Relaxed structures from a DFT study of the reaction Sn (second layer) + Si (top layer) → Sn (top layer) + Si (second layer) (direct exchange between the top two layers; the two bonded atoms swap places directly, with no adatom or vacancy to help) on H-covered Si(001)-2×1, strained by −3.0% in its plane

They can include metastable forms and reference structures, such as a clean host or a free molecule. Learned potentials proposed many of the starting structures, and made any amorphous part.

A slab (H48Si111Sn), relaxed in r2SCAN+rVV10 with the first 64 atoms held:
160
Lattice="14.9135 0 0 0 14.9135 0 0 0 22.5" pbc="T T F"
H 1.864 0.753 6
H 5.593 0.753 6
H 9.321 0.753 6
H 13.049 0.753 6
H 1.864 2.975 6
H 5.593 2.975 6
H 9.321 2.975 6
H 13.049 2.975 6
H 1.864 4.482 6
H 5.593 4.482 6
H 9.321 4.482 6
H 13.049 4.482 6
H 1.864 6.704 6
H 5.593 6.704 6
H 9.321 6.704 6
H 13.049 6.704 6
H 1.864 8.21 6
H 5.593 8.21 6
H 9.321 8.21 6
H 13.049 8.21 6
H 1.864 10.432 6
H 5.593 10.432 6
H 9.321 10.432 6
H 13.049 10.432 6
H 1.864 11.938 6
H 5.593 11.938 6
H 9.321 11.938 6
H 13.049 11.938 6
H 1.864 14.16 6
H 5.593 14.16 6
H 9.321 14.16 6
H 13.049 14.16 6
Si 1.864 1.864 6.993
Si 5.593 1.864 6.993
Si 9.321 1.864 6.993
Si 13.049 1.864 6.993
Si 1.864 5.593 6.993
Si 5.593 5.593 6.993
Si 9.321 5.593 6.993
Si 13.049 5.593 6.993
Si 1.864 9.321 6.993
Si 5.593 9.321 6.993
Si 9.321 9.321 6.993
Si 13.049 9.321 6.993
Si 1.864 13.049 6.993
Si 5.593 13.049 6.993
Si 9.321 13.049 6.993
Si 13.049 13.049 6.993
Si 0 1.864 8.38
Si 3.728 1.864 8.38
Si 7.457 1.864 8.38
Si 11.185 1.864 8.38
Si 0 5.593 8.38
Si 3.728 5.593 8.38
Si 7.457 5.593 8.38
Si 11.185 5.593 8.38
Si 0 9.321 8.38
Si 3.728 9.321 8.38
Si 7.457 9.321 8.38
Si 11.185 9.321 8.38
Si 0 13.049 8.38
Si 3.728 13.049 8.38
Si 7.457 13.049 8.38
Si 11.185 13.049 8.38
Si 3.77 0.002 9.771
Si 7.431 0.002 9.77
Si 11.222 0 9.764
Si 14.892 -0.001 9.764
Si 3.749 3.724 9.763
Si 7.426 3.731 9.773
Si 11.209 3.727 9.769
Si 14.871 3.727 9.765
Si 3.749 7.461 9.763
Si 7.426 7.455 9.773
Si 11.209 7.458 9.769
Si 14.871 7.458 9.765
Si 3.769 11.183 9.771
Si 7.431 11.184 9.77
Si 11.222 11.185 9.764
Si 14.892 11.186 9.764
Si 1.873 0 11.083
Si 9.33 0.005 11.082
Si 1.851 3.725 11.078
Si 9.32 3.735 11.096
Si 1.851 7.461 11.079
Si 9.32 7.45 11.096
Si 1.873 11.185 11.083
Si 9.33 11.18 11.082
Si 5.602 0.008 11.239
Si 5.579 3.713 11.22
Si 13.041 3.732 11.231
Si 5.579 7.472 11.22
Si 13.041 7.453 11.231
Si 5.602 11.177 11.239
Si 13.059 11.19 11.217
Si 13.06 14.909 11.217
Si 1.873 1.864 12.436
Si 9.339 1.866 12.443
Si 1.792 5.593 12.422
Si 1.873 9.321 12.437
Si 9.339 9.319 12.443
Si 1.874 13.049 12.436
Si 9.332 13.049 12.426
Si 9.332 5.593 12.456
Si 13.065 1.855 12.636
Si 5.453 5.593 12.596
Si 13.065 9.33 12.636
Si 13.061 13.049 12.644
Si 5.609 1.872 12.676
Si 13.022 5.593 12.665
Si 5.609 9.314 12.677
Si 5.598 13.049 12.652
Si 0.094 1.859 13.933
Si 3.643 1.868 13.948
Si 11.127 1.851 13.932
Si 3.551 5.593 13.913
Si 0.094 9.326 13.933
Si 3.643 9.317 13.948
Si 11.127 9.334 13.932
Si 0.097 13.049 13.936
Si 3.647 13.049 13.943
Si 7.557 13.049 13.924
Si 11.109 13.049 13.927
Si 7.578 1.836 13.957
Si 0.049 5.593 13.951
Si 11.085 5.593 13.968
Si 7.578 9.349 13.957
Sn 7.429 5.593 14.173
Si 0.671 -0.001 15.203
Si 3.066 0 15.207
Si 0.644 3.724 15.204
Si 3.038 3.731 15.201
Si 10.6 3.695 15.236
Si 0.644 7.461 15.204
Si 3.038 7.454 15.201
Si 10.6 7.49 15.236
Si 0.671 11.186 15.203
Si 3.066 11.186 15.207
Si 8.143 11.215 15.197
Si 10.537 11.193 15.199
Si 8.142 14.884 15.197
Si 10.537 14.906 15.199
Si 8.224 3.534 15.398
Si 8.224 7.65 15.399
H 0.089 -0.001 16.577
H 3.642 -0.001 16.584
H 0.064 3.71 16.579
H 11.258 3.688 16.575
H 3.627 3.766 16.572
H 3.627 7.42 16.572
H 0.064 7.474 16.579
H 11.258 7.498 16.575
H 0.089 11.185 16.577
H 3.642 11.187 16.584
H 7.561 11.207 16.572
H 11.119 11.2 16.573
H 7.561 14.89 16.571
H 11.119 14.9 16.573
H 7.723 3.371 16.793
H 7.723 7.813 16.793

A slab (H48Si111Sn), relaxed in r2SCAN+rVV10 with the first 64 atoms held:
160
Lattice="14.9135 0 0 0 14.9135 0 0 0 22.5" pbc="T T F"
H 1.864 0.753 6
H 5.593 0.753 6
H 9.321 0.753 6
H 13.049 0.753 6
H 1.864 2.975 6
H 5.593 2.975 6
H 9.321 2.975 6
H 13.049 2.975 6
H 1.864 4.482 6
H 5.593 4.482 6
H 9.321 4.482 6
H 13.049 4.482 6
H 1.864 6.704 6
H 5.593 6.704 6
H 9.321 6.704 6
H 13.049 6.704 6
H 1.864 8.21 6
H 5.593 8.21 6
H 9.321 8.21 6
H 13.049 8.21 6
H 1.864 10.432 6
H 5.593 10.432 6
H 9.321 10.432 6
H 13.049 10.432 6
H 1.864 11.938 6
H 5.593 11.938 6
H 9.321 11.938 6
H 13.049 11.938 6
H 1.864 14.16 6
H 5.593 14.16 6
H 9.321 14.16 6
H 13.049 14.16 6
Si 1.864 1.864 6.993
Si 5.593 1.864 6.993
Si 9.321 1.864 6.993
Si 13.049 1.864 6.993
Si 1.864 5.593 6.993
Si 5.593 5.593 6.993
Si 9.321 5.593 6.993
Si 13.049 5.593 6.993
Si 1.864 9.321 6.993
Si 5.593 9.321 6.993
Si 9.321 9.321 6.993
Si 13.049 9.321 6.993
Si 1.864 13.049 6.993
Si 5.593 13.049 6.993
Si 9.321 13.049 6.993
Si 13.049 13.049 6.993
Si 0 1.864 8.38
Si 3.728 1.864 8.38
Si 7.457 1.864 8.38
Si 11.185 1.864 8.38
Si 0 5.593 8.38
Si 3.728 5.593 8.38
Si 7.457 5.593 8.38
Si 11.185 5.593 8.38
Si 0 9.321 8.38
Si 3.728 9.321 8.38
Si 7.457 9.321 8.38
Si 11.185 9.321 8.38
Si 0 13.049 8.38
Si 3.728 13.049 8.38
Si 7.457 13.049 8.38
Si 11.185 13.049 8.38
Si 3.758 0 9.765
Si 7.425 0 9.766
Si 11.221 0 9.764
Si 14.883 0 9.767
Si 3.758 3.727 9.764
Si 7.431 3.73 9.771
Si 11.215 3.729 9.768
Si 14.884 3.727 9.765
Si 3.761 7.457 9.77
Si 7.425 7.457 9.77
Si 11.21 7.457 9.774
Si 14.879 7.457 9.768
Si 3.758 11.187 9.764
Si 7.431 11.184 9.771
Si 11.215 11.185 9.768
Si 14.884 11.186 9.765
Si 1.865 0 11.082
Si 9.325 0 11.073
Si 1.864 3.728 11.081
Si 9.326 3.74 11.095
Si 1.862 7.457 11.081
Si 9.314 7.457 11.096
Si 1.864 11.186 11.082
Si 9.326 11.174 11.095
Si 5.59 0 11.224
Si 13.051 0 11.227
Si 5.589 3.723 11.221
Si 13.052 3.724 11.221
Si 5.595 7.457 11.234
Si 13.046 7.457 11.231
Si 5.589 11.191 11.221
Si 13.052 11.19 11.222
Si 1.865 1.864 12.436
Si 9.325 1.861 12.429
Si 1.861 5.592 12.434
Si 1.861 9.321 12.434
Si 1.865 13.049 12.436
Si 9.325 13.053 12.43
Si 9.317 5.602 12.464
Si 9.317 9.312 12.465
Si 5.59 1.861 12.649
Si 13.052 1.864 12.649
Si 5.58 5.581 12.645
Si 13.051 5.583 12.645
Si 5.58 9.333 12.646
Si 13.051 9.331 12.645
Si 13.052 13.05 12.65
Si 5.59 13.052 12.649
Si 7.548 1.838 13.926
Si 0.09 1.864 13.938
Si 3.639 1.864 13.94
Si 11.098 1.862 13.934
Si 7.519 5.516 13.937
Si 0.087 5.59 13.937
Si 3.633 5.591 13.938
Si 11.112 5.588 13.95
Si 0.087 9.323 13.937
Si 3.633 9.323 13.938
Si 11.112 9.326 13.95
Si 7.519 9.398 13.937
Si 0.09 13.05 13.939
Si 3.639 13.05 13.94
Si 7.548 13.076 13.927
Si 11.098 13.052 13.935
Si 0.666 0 15.203
Si 3.062 0 15.204
Si 8.129 0.001 15.203
Si 10.523 0 15.202
Si 0.664 3.728 15.203
Si 3.059 3.727 15.204
Si 8.122 3.678 15.199
Si 10.517 3.72 15.205
Si 0.663 7.457 15.2
Si 3.059 7.457 15.201
Si 0.665 11.186 15.204
Si 3.06 11.186 15.205
Si 8.121 11.237 15.199
Si 10.517 11.194 15.205
Si 10.712 7.457 15.265
Sn 8.106 7.457 15.467
H 0.087 0 16.578
H 3.64 0 16.579
H 7.542 0.001 16.575
H 11.104 0.001 16.577
H 0.084 3.727 16.578
H 3.639 3.73 16.58
H 7.538 3.685 16.572
H 11.091 3.708 16.582
H 0.085 7.456 16.576
H 3.638 7.457 16.577
H 11.441 7.457 16.566
H 0.084 11.186 16.579
H 3.641 11.183 16.579
H 7.538 11.229 16.573
H 11.091 11.206 16.583
H 7.423 7.458 17.038

A slab (H48Si111Sn), relaxed in r2SCAN+rVV10 with the first 64 atoms held:
160
Lattice="14.9135 0 0 0 14.9135 0 0 0 22.5" pbc="T T F"
H 1.864 0.753 6
H 5.593 0.753 6
H 9.321 0.753 6
H 13.049 0.753 6
H 1.864 2.975 6
H 5.593 2.975 6
H 9.321 2.975 6
H 13.049 2.975 6
H 1.864 4.482 6
H 5.593 4.482 6
H 9.321 4.482 6
H 13.049 4.482 6
H 1.864 6.704 6
H 5.593 6.704 6
H 9.321 6.704 6
H 13.049 6.704 6
H 1.864 8.21 6
H 5.593 8.21 6
H 9.321 8.21 6
H 13.049 8.21 6
H 1.864 10.432 6
H 5.593 10.432 6
H 9.321 10.432 6
H 13.049 10.432 6
H 1.864 11.938 6
H 5.593 11.938 6
H 9.321 11.938 6
H 13.049 11.938 6
H 1.864 14.16 6
H 5.593 14.16 6
H 9.321 14.16 6
H 13.049 14.16 6
Si 1.864 1.864 6.993
Si 5.593 1.864 6.993
Si 9.321 1.864 6.993
Si 13.049 1.864 6.993
Si 1.864 5.593 6.993
Si 5.593 5.593 6.993
Si 9.321 5.593 6.993
Si 13.049 5.593 6.993
Si 1.864 9.321 6.993
Si 5.593 9.321 6.993
Si 9.321 9.321 6.993
Si 13.049 9.321 6.993
Si 1.864 13.049 6.993
Si 5.593 13.049 6.993
Si 9.321 13.049 6.993
Si 13.049 13.049 6.993
Si 0 1.864 8.38
Si 3.728 1.864 8.38
Si 7.457 1.864 8.38
Si 11.185 1.864 8.38
Si 0 5.593 8.38
Si 3.728 5.593 8.38
Si 7.457 5.593 8.38
Si 11.185 5.593 8.38
Si 0 9.321 8.38
Si 3.728 9.321 8.38
Si 7.457 9.321 8.38
Si 11.185 9.321 8.38
Si 0 13.049 8.38
Si 3.728 13.049 8.38
Si 7.457 13.049 8.38
Si 11.185 13.049 8.38
Si 7.431 0.002 9.771
Si 11.215 0 9.768
Si 14.884 -0.001 9.765
Si 3.761 3.728 9.77
Si 7.425 3.728 9.77
Si 11.21 3.728 9.774
Si 14.879 3.728 9.768
Si 3.758 7.458 9.764
Si 7.431 7.455 9.771
Si 11.215 7.456 9.768
Si 14.884 7.458 9.765
Si 3.758 11.185 9.765
Si 7.425 11.185 9.766
Si 11.221 11.185 9.764
Si 14.883 11.185 9.767
Si 3.758 14.912 9.764
Si 1.864 -0.001 11.082
Si 9.326 0.011 11.095
Si 1.862 3.728 11.081
Si 9.314 3.728 11.096
Si 9.326 7.445 11.095
Si 1.864 7.458 11.081
Si 1.865 11.185 11.082
Si 9.325 11.185 11.073
Si 5.595 3.729 11.234
Si 13.046 3.728 11.231
Si 5.589 7.462 11.221
Si 13.052 7.461 11.221
Si 5.59 11.185 11.224
Si 13.051 11.185 11.227
Si 5.589 14.908 11.221
Si 13.052 14.909 11.222
Si 1.861 1.864 12.434
Si 1.861 5.593 12.434
Si 1.865 9.321 12.436
Si 9.325 9.324 12.429
Si 1.865 13.049 12.436
Si 9.325 13.046 12.43
Si 9.317 1.873 12.465
Si 9.317 5.584 12.465
Si 5.58 1.853 12.646
Si 13.051 1.855 12.645
Si 5.58 5.604 12.646
Si 13.051 5.602 12.645
Si 5.59 9.324 12.649
Si 13.052 9.322 12.649
Si 5.59 13.046 12.649
Si 13.052 13.049 12.65
Si 7.519 1.787 13.937
Si 0.087 1.862 13.937
Si 3.633 1.863 13.938
Si 11.112 1.859 13.95
Si 0.087 5.595 13.937
Si 3.633 5.595 13.938
Si 11.112 5.597 13.949
Si 7.519 5.669 13.937
Si 0.09 9.321 13.938
Si 3.639 9.321 13.94
Si 7.548 9.347 13.926
Si 11.098 9.323 13.934
Si 0.09 13.049 13.939
Si 3.639 13.049 13.94
Si 7.548 13.023 13.927
Si 11.098 13.047 13.935
Si 0.665 -0.001 15.204
Si 3.06 -0.001 15.204
Si 0.662 3.728 15.2
Si 3.059 3.729 15.201
Si 0.664 7.457 15.203
Si 3.059 7.458 15.205
Si 8.122 7.508 15.199
Si 10.517 7.466 15.205
Si 0.666 11.185 15.203
Si 3.062 11.186 15.204
Si 8.129 11.185 15.203
Si 10.523 11.185 15.202
Si 8.121 14.862 15.199
Si 10.517 14.905 15.205
Si 10.712 3.729 15.265
Sn 8.106 3.728 15.467
H 0.085 -0.001 16.579
H 3.641 0.003 16.579
H 0.085 3.728 16.576
H 3.638 3.729 16.577
H 11.441 3.729 16.566
H 0.084 7.457 16.578
H 3.639 7.456 16.58
H 7.539 7.5 16.573
H 11.092 7.477 16.582
H 0.087 11.184 16.578
H 3.64 11.186 16.58
H 7.542 11.184 16.575
H 11.104 11.185 16.576
H 7.538 14.869 16.573
H 11.091 14.893 16.583
H 7.423 3.725 17.038

A slab (H48Si111Sn), relaxed in r2SCAN+rVV10 with the first 64 atoms held:
160
Lattice="14.9135 0 0 0 14.9135 0 0 0 25" pbc="T T F"
H 1.864 0.753 6
H 5.593 0.753 6
H 9.321 0.753 6
H 13.049 0.753 6
H 1.864 2.975 6
H 5.593 2.975 6
H 9.321 2.975 6
H 13.049 2.975 6
H 1.864 4.482 6
H 5.593 4.482 6
H 9.321 4.482 6
H 13.049 4.482 6
H 1.864 6.704 6
H 5.593 6.704 6
H 9.321 6.704 6
H 13.049 6.704 6
H 1.864 8.21 6
H 5.593 8.21 6
H 9.321 8.21 6
H 13.049 8.21 6
H 1.864 10.432 6
H 5.593 10.432 6
H 9.321 10.432 6
H 13.049 10.432 6
H 1.864 11.938 6
H 5.593 11.938 6
H 9.321 11.938 6
H 13.049 11.938 6
H 1.864 14.16 6
H 5.593 14.16 6
H 9.321 14.16 6
H 13.049 14.16 6
Si 1.864 1.864 6.993
Si 5.593 1.864 6.993
Si 9.321 1.864 6.993
Si 13.049 1.864 6.993
Si 1.864 5.593 6.993
Si 5.593 5.593 6.993
Si 9.321 5.593 6.993
Si 13.049 5.593 6.993
Si 1.864 9.321 6.993
Si 5.593 9.321 6.993
Si 9.321 9.321 6.993
Si 13.049 9.321 6.993
Si 1.864 13.049 6.993
Si 5.593 13.049 6.993
Si 9.321 13.049 6.993
Si 13.049 13.049 6.993
Si 0 1.864 8.38
Si 3.728 1.864 8.38
Si 7.457 1.864 8.38
Si 11.185 1.864 8.38
Si 0 5.593 8.38
Si 3.728 5.593 8.38
Si 7.457 5.593 8.38
Si 11.185 5.593 8.38
Si 0 9.321 8.38
Si 3.728 9.321 8.38
Si 7.457 9.321 8.38
Si 11.185 9.321 8.38
Si 0 13.049 8.38
Si 3.728 13.049 8.38
Si 7.457 13.049 8.38
Si 11.185 13.049 8.38
Si 3.77 0.002 9.771
Si 7.431 0.002 9.77
Si 11.222 0 9.764
Si 14.893 -0.001 9.764
Si 3.749 3.724 9.763
Si 7.426 3.731 9.773
Si 11.209 3.728 9.769
Si 14.871 3.727 9.765
Si 3.749 7.461 9.764
Si 7.426 7.455 9.773
Si 11.21 7.457 9.769
Si 14.871 7.458 9.765
Si 3.77 11.183 9.771
Si 7.431 11.184 9.77
Si 11.222 11.185 9.764
Si 14.892 11.186 9.764
Si 1.873 0 11.083
Si 9.33 0.005 11.081
Si 1.851 3.725 11.078
Si 9.32 3.735 11.096
Si 1.851 7.461 11.078
Si 9.32 7.45 11.096
Si 1.873 11.185 11.083
Si 9.33 11.18 11.082
Si 5.602 0.008 11.239
Si 5.579 3.713 11.22
Si 13.041 3.732 11.231
Si 5.579 7.472 11.22
Si 13.041 7.453 11.231
Si 5.602 11.177 11.239
Si 13.06 11.19 11.217
Si 13.06 14.909 11.217
Si 1.874 1.864 12.436
Si 9.34 1.866 12.443
Si 1.791 5.593 12.422
Si 1.874 9.321 12.436
Si 9.34 9.319 12.443
Si 1.874 13.049 12.437
Si 9.332 13.049 12.427
Si 9.331 5.593 12.456
Si 13.065 1.855 12.636
Si 5.453 5.592 12.596
Si 13.065 9.33 12.636
Si 13.062 13.049 12.644
Si 5.608 1.872 12.677
Si 13.021 5.593 12.665
Si 5.608 9.314 12.677
Si 5.598 13.049 12.652
Si 0.095 1.859 13.933
Si 3.643 1.868 13.948
Si 11.127 1.851 13.932
Si 3.55 5.593 13.913
Si 0.094 9.326 13.933
Si 3.643 9.317 13.948
Si 11.127 9.334 13.932
Si 0.097 13.049 13.937
Si 3.647 13.049 13.943
Si 7.557 13.049 13.925
Si 11.109 13.05 13.927
Si 7.578 1.836 13.956
Si 0.049 5.593 13.951
Si 11.084 5.593 13.968
Si 7.578 9.349 13.956
Sn 7.429 5.593 14.176
Si 0.671 -0.001 15.203
Si 3.066 0 15.207
Si 0.643 3.724 15.204
Si 3.037 3.732 15.201
Si 10.601 3.695 15.236
Si 0.644 7.461 15.204
Si 3.037 7.454 15.201
Si 10.6 7.49 15.236
Si 0.671 11.186 15.203
Si 3.066 11.185 15.207
Si 8.143 11.215 15.197
Si 10.537 11.193 15.199
Si 8.143 14.884 15.197
Si 10.537 14.906 15.199
Si 8.225 3.533 15.399
Si 8.225 7.652 15.399
H 0.089 0 16.577
H 3.643 0 16.584
H 0.062 3.709 16.578
H 11.261 3.688 16.574
H 3.627 3.767 16.572
H 3.627 7.419 16.571
H 0.063 7.475 16.579
H 11.26 7.498 16.575
H 0.088 11.185 16.577
H 3.643 11.187 16.584
H 7.561 11.207 16.571
H 11.12 11.199 16.573
H 7.561 14.891 16.572
H 11.12 14.901 16.573
H 7.724 3.368 16.793
H 7.722 7.817 16.793
